Relaxed surfaces of TiAlZn2 (P4/mmm)

Miller indices refer to the conventional cell with roughly a = 3.9 Å, c = 4.0 Å. A slab's termination, or an adsorbate's site, needn't be the most stable one. Unless it was free, the lattice is the bulk crystal's, which may come from another functional.

A (111) slab with CO added as an adsorbate (Al4COTi4Zn8), relaxed in RPBE with the first 8 atoms held:
18
Lattice="5.5723 0 0 2.7861 4.8927 0 0 0 21.5708" pbc="T T F"
Al 2.786 0.083 5.945
Zn 1.424 2.423 5.964
Zn 4.148 2.423 5.964
Ti 2.786 4.891 6.361
Ti 5.572 3.273 8.178
Zn 1.451 0.857 8.444
Zn 4.121 0.857 8.444
Al 2.786 3.235 8.475
Al 5.572 1.787 10.596
Zn 4.234 4.163 10.62
Zn 6.91 4.163 10.62
Ti 2.786 1.743 10.896
Ti 5.571 0.137 12.738
Al 2.785 0.045 13.117
Zn 4.208 2.594 13.133
Zn 6.936 2.593 13.133
C 5.568 0.169 14.813
O 5.566 0.175 15.979
